Relaxed point defects in TeSe3Mg4 (I-42m)

Each is one defect in a periodic cell, named by the atoms that it adds and removes. Nearby atoms may have rearranged, and its site needn't be the most stable one. Unless it was free, the lattice is the bulk crystal's, which may come from another functional.

Zn in place of one Mg atom (Mg23Se18Te6Zn, charge -2), relaxed in r2SCAN+rVV10:
48
Lattice="3.0313 -9.0938 -6.035 3.0313 9.0938 -6.035 9.0938 -3.0313 6.035" pbc="T T T"
Se 6.041 -3.02 -9.118
Se 5.91 3.053 -9.065
Se 9.067 -0.176 -9.045
Mg 4.636 -4.666 -7.708
Mg 7.509 -1.53 -7.582
Mg 4.615 1.442 -7.631
Se 6.036 -6.087 -6.218
Te 3.054 -3.07 -6.059
Se 6.067 -0.002 -6.052
Te 3.164 -8.931 -5.926
Te 8.989 -3.162 -5.907
Te 9.099 3.046 -5.931
Mg 13.64 -4.519 -4.557
Mg 10.67 -1.455 -4.523
Mg 4.623 -1.443 -4.49
Mg 4.659 4.659 -4.491
Mg 7.509 1.413 -4.448
Mg 7.271 -4.882 -4.284
Zn 5.415 -6.722 -3.599
Se 3.016 -0.046 -3.055
Se 9.219 -6.083 -3.001
Se 12.119 -3.026 -3.042
Se 6.076 -2.92 -3.008
Se 9.127 -0.004 -3.006
Se 6.086 3.039 -3.047
Se 9.093 6.083 -2.973
Mg 7.502 -7.57 -1.744
Mg 4.556 -4.593 -1.73
Mg 4.433 1.611 -1.655
Mg 10.57 -4.468 -1.575
Mg 7.67 -1.567 -1.554
Mg 10.559 1.617 -1.585
Mg 10.549 -10.546 -1.47
Mg 1.569 -1.535 -1.466
Mg 7.622 4.498 -1.547
Se 8.987 -9.037 -0.066
Se 3.095 -3.093 -0.077
Se 9.089 -3.049 0.003
Te 6.038 0.028 -0.018
Te 12.104 -0.014 0.033
Se 9.125 3.059 -0.024
Mg 10.461 -7.664 1.54
Mg 7.684 1.606 1.535
Mg 7.654 -4.447 1.644
Mg 4.454 -1.638 1.554
Mg 10.504 -1.615 1.606
Se 9.119 -6.024 3.045
Se 9.033 -0.028 2.982
